Relaxed crystal structures

Mo2SiO5 (P63/mmc), relaxed in r2SCAN:
{"group": "P6_3/mmc", "cell": {"a": 2.726, "c": 26.528}, "sites": [["Mo", "4f", "1/3", "2/3", 0.6901], ["Si", "2a", 0, 0, 0], ["O", "2c", "1/3", "2/3", 0.25], ["O", "4e", 0, 0, 0.1421], ["O", "4f", "1/3", "2/3", 0.5335]]}

Mo2SiO5 (P-1), relaxed in r2SCAN:
{"group": "P-1", "cell": {"a": 7.968, "b": 8.393, "c": 5.692, "alpha": 89.03, "beta": 101.32, "gamma": 106.82}, "sites": [["Mo", "2i", 0.3193, 0.7001, 0.4153], ["Mo", "2i", 0.3107, 0.6941, 0.9688], ["Mo", "2i", 0.0996, 0.3686, 0.6537], ["Mo", "2i", 0.0751, 0.9033, 0.1464], ["Si", "2i", 0.2906, 0.0479, 0.6989], ["Si", "2i", 0.3085, 0.3283, 0.2035], ["O", "2i", 0.1342, 0.1632, 0.1539], ["O", "2i", 0.0938, 0.6611, 0.1371], ["O", "2i", 0.3002, 0.4375, 0.9642], ["O", "2i", 0.2758, 0.9323, 0.9307], ["O", "2i", 0.1224, 0.126, 0.6523], ["O", "2i", 0.1247, 0.6254, 0.6332], ["O", "2i", 0.2907, 0.439, 0.4258], ["O", "2i", 0.2863, 0.9413, 0.4593], ["O", "2i", 0.496, 0.2783, 0.2566], ["O", "2i", 0.4689, 0.2075, 0.7551]]}

Mo2SiO5 (I41/amd), relaxed in r2SCAN:
{"group": "I4_1/amd", "origin": 2, "cell": {"a": 5.553, "c": 12.833}, "sites": [["Mo", "8c", 0, 0, 0], ["Si", "4b", 0, 0.25, 0.375], ["O", "4a", 0, 0.75, 0.125], ["O", "16h", 0, 0.0052, 0.3058]]}

Mo2SiO5 (I41md), no spin, relaxed in r2SCAN:
{"group": "I4_1md", "cell": {"a": 5.356, "c": 13.779}, "sites": [["Mo", "8b", 0, 0.2154, 0], ["Si", "4a", 0, 0, 0.3899], ["O", "4a", 0, 0, 0.8649], ["O", "8b", 0, 0.2481, 0.3262], ["O", "8b", 0, 0.2415, 0.7006]]}

Mo2O3 (P4/mbm), no spin, relaxed in r2SCAN:
{"group": "P4/mbm", "cell": {"a": 9.564, "c": 2.926}, "sites": [["Mo", "4h", 0.0993, 0.5993, 0.5], ["Mo", "4g", 0.3569, 0.8569, 0], ["O", "4g", 0.203, 0.703, 0], ["O", "8j", 0.2519, 0.4451, 0.5]]}

Mo2SiO5 (P-1), relaxed in r2SCAN:
{"group": "P-1", "cell": {"a": 5.548, "b": 4.225, "c": 7.874, "alpha": 68.9, "beta": 80.13, "gamma": 90.12}, "sites": [["Mo", "2i", 0.6168, 0.751, 0.0999], ["Mo", "2i", 0.0764, 0.7367, 0.1085], ["Si", "2i", 0.7478, 0.7935, 0.5052], ["O", "2i", 0.6118, 0.2513, 0.0868], ["O", "2i", 0.0956, 0.2248, 0.1082], ["O", "2i", 0.7886, 0.6676, 0.3285], ["O", "2i", 0.2989, 0.5529, 0.3072], ["O", "1b", 0, 0, 0.5], ["O", "1f", 0.5, 0, 0.5]]}

Mo2SiO5 (C2/m), relaxed in r2SCAN:
{"group": "C2/m", "cell": {"a": 4.64, "b": 9.084, "c": 9.153, "beta": 96.51}, "sites": [["Mo", "8j", 0.8982, 0.3208, 0.1278], ["Si", "4i", 0.9512, 0, 0.3241], ["O", "4g", 0, 0.1458, 0], ["O", "2b", 0, 0.5, 0], ["O", "4i", 0.2587, 0, 0.2544], ["O", "8j", 0.7792, 0.1514, 0.2681], ["O", "2c", 0, 0, 0.5]]}

Mo2SiO5 (R32), relaxed in r2SCAN:
{"group": "R32", "cell": {"a": 4.729, "c": 29.435}, "sites": [["Mo", "6c", 0, 0, 0.0479], ["Mo", "6c", "2/3", "1/3", 0.0457], ["Si", "6c", "1/3", "2/3", 0.1124], ["O", "9d", 0.3348, 0, 0], ["O", "18f", 0.3358, 0.3493, 0.0919], ["O", "3b", 0, 0, 0.5]]}

Mo2SiO5 (C2/m), no spin, relaxed in r2SCAN:
{"group": "C2/m", "cell": {"a": 4.704, "b": 8.091, "c": 10.07, "beta": 99.25}, "sites": [["Mo", "8j", 0.8809, 0.3351, 0.1426], ["Si", "4i", 0.9471, 0, 0.3392], ["O", "4g", 0, 0.1714, 0], ["O", "2b", 0, 0.5, 0], ["O", "4i", 0.2456, 0, 0.2787], ["O", "8j", 0.7667, 0.1605, 0.2772], ["O", "2c", 0, 0, 0.5]]}

Mo2SiO5 (R-3c), relaxed in r2SCAN:
{"group": "R-3c", "cell": {"a": 4.728, "c": 58.886}, "sites": [["Mo", "12c", 0, 0, 0.2739], ["Mo", "12c", "1/3", "2/3", 0.2728], ["Si", "12c", "2/3", "1/3", 0.3062], ["O", "18e", 0.3348, 0, 0.25], ["O", "36f", 0.3493, 0.3358, 0.296], ["O", "6b", 0, 0, 0]]}

Mo2SiO5 (P-62m), relaxed in r2SCAN:
{"group": "P-62m", "cell": {"a": 4.736, "c": 9.886}, "sites": [["Mo", "4h", "1/3", "2/3", 0.1434], ["Si", "2e", 0, 0, 0.3383], ["O", "3f", 0.3362, 0, 0], ["O", "6i", 0.6818, 0, 0.2777], ["O", "1b", 0, 0, 0.5]]}

Mo2SiO5 (R-3), relaxed in r2SCAN:
{"group": "R-3", "cell": {"a": 4.716, "c": 58.994}, "sites": [["Mo", "6c", "1/3", "2/3", 0.0011], ["Mo", "6c", 0, 0, 0.0463], ["Mo", "6c", "2/3", "1/3", 0.0473], ["Mo", "6c", 0, 0, 0.1667], ["Si", "6c", "1/3", "2/3", 0.0797], ["Si", "6c", "1/3", "2/3", 0.1338], ["O", "18f", 0.3314, -0.0004, 0.0235], ["O", "18f", 0.3313, 0.3467, 0.0694], ["O", "18f", 0.3333, 0.3472, 0.1441], ["O", "6c", "1/3", "2/3", 0.1068]]}

Mo2SiO5 (R32), relaxed in r2SCAN:
{"group": "R32", "cell": {"a": 4.704, "c": 59.233}, "sites": [["Mo", "6c", 0, 0, 0.0244], ["Mo", "6c", "2/3", "1/3", 0.0224], ["Mo", "6c", "2/3", "1/3", 0.0706], ["Mo", "6c", "1/3", "2/3", 0.0697], ["Si", "6c", 0, 0, 0.103], ["Si", "6c", 0, 0, 0.157], ["O", "9d", 0.3338, 0, 0], ["O", "18f", 0.3328, 0.3349, 0.0468], ["O", "18f", 0.3186, -0.0018, 0.0927], ["O", "6c", 0, 0, 0.1299], ["O", "9e", 0.3641, 0, 0.5]]}

Mo2SiO5 (C2), relaxed in r2SCAN:
{"group": "C2", "cell": {"a": 8.148, "b": 4.68, "c": 48.783, "beta": 91.83}, "sites": [["Mo", "4c", 0.0058, -0.0001, 0.0297], ["Mo", "4c", 0.6718, 0, 0.0273], ["Mo", "4c", 0.6835, 0, 0.0866], ["Mo", "4c", 0.3495, -0.0001, 0.0842], ["Mo", "4c", 0.3611, -0.0001, 0.1435], ["Mo", "4c", 0.0271, -0.0001, 0.1412], ["Mo", "4c", 0.0388, -0.0001, 0.2006], ["Mo", "4c", 0.7048, -0.0002, 0.198], ["Mo", "4c", 0.7162, -0.0002, 0.2567], ["Mo", "4c", 0.3825, -0.0002, 0.2556], ["Si", "4c", 0.057, 0, 0.2961], ["Si", "4c", 0.0826, 0.9011, 0.3602], ["Si", "4c", 0.7604, 0.9003, 0.3828], ["Si", "4c", 0.8023, 0.9031, 0.4458], ["Si", "4c", 0.4804, 0.9033, 0.4685], ["O", "2a", 0, 0.6652, 0], ["O", "4c", 0.167, 0.1665, 0], ["O", "4c", 0.0106, 0.3334, 0.057], ["O", "4c", 0.1776, 0.8347, 0.0569], ["O", "4c", 0.8446, 0.8334, 0.0569], ["O", "4c", 0.0222, 0.6664, 0.1139], ["O", "4c", 0.1884, 0.1663, 0.1139], ["O", "4c", 0.8554, 0.1653, 0.1139], ["O", "4c", 0.0331, 0.3344, 0.1709], ["O", "4c", 0.1998, 0.8332, 0.1708], ["O", "4c", 0.866, 0.8337, 0.1709], ["O", "4c", 0.0428, 0.6657, 0.2278], ["O", "4c", 0.2113, 0.1642, 0.2278], ["O", "4c", 0.8777, 0.1677, 0.2278], ["O", "4c", 0.0537, 0.3207, 0.2837], ["O", "4c", 0.2148, 0.8417, 0.2836], ["O", "4c", 0.8951, 0.8389, 0.2837], ["O", "4c", 0.0633, 0.0049, 0.329], ["O", "4c", 0.9208, 0.7451, 0.3712], ["O", "4c", 0.1129, 0.1729, 0.3801], ["O", "4c", 0.7297, 0.1738, 0.3632], ["O", "4c", 0.7822, 0.0012, 0.4143], ["O", "4c", 0.6415, 0.7476, 0.4572], ["O", "4c", 0.832, 0.1784, 0.4652], ["O", "4c", 0.4509, 0.1783, 0.449], ["O", "2b", 0, 0.502, 0.5]]}

Mo2SiO5 (R32), relaxed in HSE06:
{"group": "R32", "cell": {"a": 4.861, "c": 28.595}, "sites": [["Mo", "6c", 0, 0, 0.0478], ["Mo", "6c", "2/3", "1/3", 0.045], ["Si", "6c", "1/3", "2/3", 0.1108], ["O", "9d", 0.3316, 0, 0], ["O", "18f", 0.3369, 0.3559, 0.0904], ["O", "3b", 0, 0, 0.5]]}

Mo2SiO5 (I41/amd), relaxed in HSE06:
{"group": "I4_1/amd", "origin": 2, "cell": {"a": 5.536, "c": 12.833}, "sites": [["Mo", "8c", 0, 0, 0], ["Si", "4b", 0, 0.25, 0.375], ["O", "4a", 0, 0.75, 0.125], ["O", "16h", 0, 0.0042, 0.3061]]}

Mo2SiO5 (P21/c), relaxed in r2SCAN:
{"group": "P2_1/c", "cell": {"a": 6.572, "b": 5.947, "c": 9.482, "beta": 115.61}, "sites": [["Mo", "4e", 0.0842, 0.0984, 0.1405], ["Mo", "4e", 0.3032, 0.1078, 0.9619], ["Si", "4e", 0.3582, 0.5959, 0.1495], ["O", "4e", 0.0165, 0.1595, 0.7638], ["O", "4e", 0.2155, 0.6783, 0.5559], ["O", "4e", 0.2173, 0.1267, 0.5661], ["O", "4e", 0.3953, 0.6124, 0.3292], ["O", "4e", 0.3948, 0.1192, 0.3495]]}
